Relaxed structures: F-43m CdTe(110) on I-42d ZnGeP2(110)

4 cells of CdTe(110) on 3 of ZnGeP2(110), with [001] along [1-11]; the film is strained by +1.9% and +0.2% in the plane and −0.8% along its normal. The learned potential PET-MAD placed the film on the substrate, for up to three pairs of terminations. DFT then relaxed up to 6 Å on each side of the interface, with the rest of the substrate held and the rest of the film rigid, and the same atoms of each slab alone.

The interface (40 Cd, 36 Ge, 72 P, 40 Te and 36 Zn atoms), relaxed in r2SCAN+rVV10:
224
Lattice="6.5786 0 0 0.2997 18.7103 0 0 0 57.6" pbc="T T F"
P 3.183 2.4 6.652
P 1.09 8.637 6.652
P 5.576 14.873 6.652
P 5.471 5.587 6.89
P 3.377 11.824 6.89
P 1.285 18.061 6.89
Ge 3.02 0.316 7.377
Zn 5.2 3.268 7.357
Ge 0.927 6.553 7.377
Zn 3.107 9.505 7.357
Ge 5.413 12.79 7.377
Zn 1.014 15.742 7.357
Zn 2.287 3.079 8.788
Zn 0.194 9.316 8.788
Zn 4.68 15.552 8.788
Ge 6.547 0.007 8.879
P 0.045 2.339 8.94
P 2.269 5.442 8.882
Ge 4.454 6.244 8.879
P 4.531 8.576 8.94
P 6.754 11.678 8.882
Ge 2.361 12.481 8.879
P 2.438 14.812 8.94
P 4.661 17.915 8.882
P 3.331 2.358 10.823
Ge 5.534 3.129 10.836
P 5.54 5.459 10.814
Zn 1.181 6.234 10.843
P 1.238 8.594 10.823
Ge 3.442 9.366 10.836
P 3.447 11.696 10.814
Zn 5.667 12.471 10.843
P 5.724 14.831 10.823
Ge 1.349 15.603 10.836
P 1.354 17.933 10.814
Zn 3.574 18.707 10.843
Zn 0 0 12.749
P 0.047 2.352 12.733
Ge 2.243 3.118 12.749
Zn 4.486 6.237 12.749
P 4.532 8.589 12.733
Ge 0.15 9.355 12.749
Zn 2.393 12.473 12.749
P 2.439 14.825 12.733
Ge 4.635 15.592 12.749
P 2.271 5.444 12.765
P 6.756 11.681 12.765
P 4.663 17.918 12.765
Ge 3.289 0 14.669
P 3.317 2.326 14.653
Zn 5.532 3.118 14.669
P 5.579 5.47 14.686
Ge 1.196 6.237 14.669
P 1.224 8.562 14.653
Zn 3.439 9.355 14.669
P 3.486 11.707 14.686
Ge 5.682 12.473 14.669
P 5.71 14.799 14.653
Zn 1.346 15.592 14.669
P 1.393 17.944 14.686
Ge 0 0 16.59
P 6.607 2.326 16.606
Zn 2.243 3.118 16.59
P 2.29 5.47 16.574
Ge 4.486 6.237 16.59
P 4.514 8.562 16.606
Zn 0.15 9.355 16.59
P 0.197 11.707 16.574
Ge 2.393 12.473 16.59
P 2.421 14.799 16.606
Zn 4.635 15.592 16.59
P 4.682 17.944 16.574
Zn 3.289 0 18.511
P 3.336 2.352 18.527
Ge 5.532 3.118 18.511
P 5.56 5.444 18.494
Zn 1.196 6.237 18.511
P 1.243 8.589 18.527
Ge 3.439 9.355 18.511
P 3.467 11.681 18.494
Zn 5.682 12.473 18.511
P 5.729 14.825 18.527
Ge 1.346 15.592 18.511
P 1.374 17.918 18.494
Zn 0 0 20.431
P 0.047 2.352 20.415
Ge 2.243 3.118 20.431
P 2.271 5.444 20.447
Zn 4.486 6.237 20.431
P 4.532 8.589 20.415
Ge 0.15 9.355 20.431
P 6.756 11.681 20.447
Zn 2.393 12.473 20.431
P 2.439 14.825 20.415
Ge 4.635 15.592 20.431
P 4.663 17.918 20.447
P 3.317 2.326 22.336
P 1.224 8.562 22.336
P 5.71 14.799 22.336
Ge 3.289 0 22.352
Zn 5.532 3.118 22.352
P 5.579 5.47 22.368
Ge 1.196 6.237 22.352
Zn 3.439 9.355 22.352
P 3.486 11.707 22.368
Ge 5.682 12.473 22.352
Zn 1.346 15.592 22.352
P 1.393 17.944 22.368
P 2.271 5.442 24.244
Zn 6.709 9.36 24.234
P 0.222 11.693 24.221
Ge 2.394 12.503 24.233
Ge 0.034 0.018 24.287
P 6.595 2.36 24.325
Zn 2.246 3.1 24.28
Ge 4.456 6.234 24.28
P 4.506 8.558 24.28
P 2.389 14.818 24.294
Zn 4.62 15.578 24.289
P 4.704 17.949 24.309
P 1.202 8.553 26.119
Ge 3.351 9.402 26.109
P 3.527 11.702 26.077
Ge 5.51 3.204 26.241
Zn 1.171 6.212 26.156
Zn 5.764 12.365 26.2
P 5.684 14.706 26.206
Ge 1.292 15.504 26.239
P 1.451 17.861 26.183
Zn 3.372 0.047 26.302
P 3.331 2.398 26.266
P 5.482 5.549 26.261
Zn 6.264 0.055 27.697
Zn 2.34 12.513 27.883
P 4.512 8.754 28.037
Ge 4.453 15.528 28.003
P 0.07 2.352 28.114
Ge 2.205 3.277 28.13
Zn 4.158 6.346 28.132
P 0.289 11.545 28.069
P 1.993 5.562 28.237
Ge 0.295 9.248 28.155
P 2.25 14.851 28.239
P 4.581 17.804 28.458
Te 3.613 10.434 29.73
Cd 0.822 7.261 29.818
Te 3.448 1.758 29.93
Cd 5.717 3.407 30.243
Cd 6.016 12.035 30.319
Cd 6.208 17.288 30.345
Te 5.014 14.684 30.493
Te 4.914 6.002 30.628
Cd 2.853 14.887 32.358
Te 1.398 17.375 32.447
Cd 2.571 1.14 32.544
Te 0.949 3.388 32.472
Cd 2.781 5.565 32.45
Te 1.243 7.916 32.549
Cd 2.854 10.134 32.501
Te 1.27 12.501 32.464
Te 4.338 0.913 34.743
Cd 5.989 3.229 34.744
Te 4.413 5.591 34.743
Cd 6.064 7.907 34.744
Te 4.487 10.268 34.743
Cd 6.138 12.584 34.744
Te 4.562 14.946 34.743
Cd 6.213 17.262 34.744
Cd 2.662 0.89 37.034
Te 1.086 3.252 37.032
Cd 2.737 5.568 37.034
Te 1.161 7.929 37.032
Cd 2.812 10.245 37.034
Te 1.236 12.607 37.032
Cd 2.887 14.923 37.034
Te 1.311 17.285 37.032
Te 4.338 0.913 39.322
Cd 5.989 3.229 39.323
Te 4.413 5.591 39.322
Cd 6.064 7.907 39.323
Te 4.487 10.268 39.322
Cd 6.138 12.584 39.323
Te 4.562 14.946 39.322
Cd 6.213 17.262 39.323
Cd 2.662 0.89 41.613
Te 1.086 3.252 41.611
Cd 2.737 5.568 41.613
Te 1.161 7.929 41.611
Cd 2.812 10.245 41.613
Te 1.236 12.607 41.611
Cd 2.887 14.923 41.613
Te 1.311 17.285 41.611
Te 4.338 0.913 43.901
Cd 5.989 3.229 43.902
Te 4.413 5.591 43.901
Cd 6.064 7.907 43.902
Te 4.487 10.268 43.901
Cd 6.138 12.584 43.902
Te 4.562 14.946 43.901
Cd 6.213 17.262 43.902
Cd 2.662 0.89 46.191
Te 1.086 3.252 46.19
Cd 2.737 5.568 46.191
Te 1.161 7.929 46.19
Cd 2.812 10.245 46.191
Te 1.236 12.607 46.19
Cd 2.887 14.923 46.191
Te 1.311 17.285 46.19
Te 4.385 0.904 48.439
Te 4.46 5.581 48.439
Te 4.534 10.259 48.439
Te 4.609 14.936 48.439
Cd 6.046 3.223 48.553
Cd 6.121 7.9 48.553
Cd 6.196 12.578 48.553
Cd 6.271 17.256 48.553
Cd 2.192 0.871 50.15
Cd 2.267 5.548 50.15
Cd 2.342 10.226 50.15
Cd 2.417 14.903 50.15
Te 0.944 3.232 50.94
Te 1.018 7.91 50.94
Te 1.093 12.588 50.94
Te 1.168 17.265 50.94

The strained slab of F-43m CdTe(110) alone (40 Cd and 40 Te atoms), relaxed in r2SCAN+rVV10:
80
Lattice="6.5786 0 0 0.2997 18.7103 0 0 0 34.56" pbc="T T F"
Te 4.196 0.933 6.809
Te 4.271 5.61 6.807
Te 4.347 10.288 6.808
Te 4.421 14.965 6.808
Cd 5.526 3.252 7.589
Cd 5.601 7.928 7.59
Cd 5.678 12.605 7.592
Cd 5.752 17.283 7.59
Cd 2.723 0.918 9.196
Cd 2.799 5.597 9.196
Cd 2.874 10.274 9.196
Cd 2.95 14.952 9.195
Te 1.136 3.275 9.31
Te 1.209 7.952 9.309
Te 1.287 12.63 9.311
Te 1.358 17.307 9.31
Te 4.342 0.918 11.556
Cd 5.993 3.234 11.557
Te 4.417 5.596 11.556
Cd 6.068 7.912 11.557
Te 4.492 10.273 11.556
Cd 6.142 12.589 11.557
Te 4.566 14.951 11.556
Cd 6.217 17.267 11.557
Cd 2.666 0.895 13.847
Te 1.09 3.257 13.845
Cd 2.741 5.573 13.847
Te 1.165 7.934 13.845
Cd 2.816 10.251 13.847
Te 1.24 12.612 13.845
Cd 2.891 14.928 13.847
Te 1.315 17.29 13.845
Te 4.342 0.918 16.135
Cd 5.993 3.234 16.136
Te 4.417 5.596 16.135
Cd 6.068 7.912 16.136
Te 4.492 10.273 16.135
Cd 6.142 12.589 16.136
Te 4.566 14.951 16.135
Cd 6.217 17.267 16.136
Cd 2.666 0.895 18.426
Te 1.09 3.257 18.424
Cd 2.741 5.573 18.426
Te 1.165 7.934 18.424
Cd 2.816 10.251 18.426
Te 1.24 12.612 18.424
Cd 2.891 14.928 18.426
Te 1.315 17.29 18.424
Te 4.342 0.918 20.714
Cd 5.993 3.234 20.715
Te 4.417 5.596 20.714
Cd 6.068 7.912 20.715
Te 4.492 10.273 20.714
Cd 6.142 12.589 20.715
Te 4.566 14.951 20.714
Cd 6.217 17.267 20.715
Cd 2.666 0.895 23.005
Te 1.09 3.257 23.003
Cd 2.741 5.573 23.005
Te 1.165 7.934 23.003
Cd 2.816 10.251 23.005
Te 1.24 12.612 23.003
Cd 2.891 14.928 23.005
Te 1.315 17.29 23.003
Te 4.389 0.909 25.252
Te 4.463 5.586 25.252
Te 4.538 10.264 25.252
Te 4.613 14.941 25.252
Cd 6.05 3.228 25.366
Cd 6.125 7.905 25.366
Cd 6.2 12.583 25.366
Cd 6.275 17.261 25.366
Cd 2.196 0.876 26.963
Cd 2.271 5.553 26.963
Cd 2.346 10.231 26.963
Cd 2.421 14.908 26.963
Te 0.948 3.238 27.753
Te 1.022 7.915 27.753
Te 1.097 12.593 27.753
Te 1.172 17.27 27.753
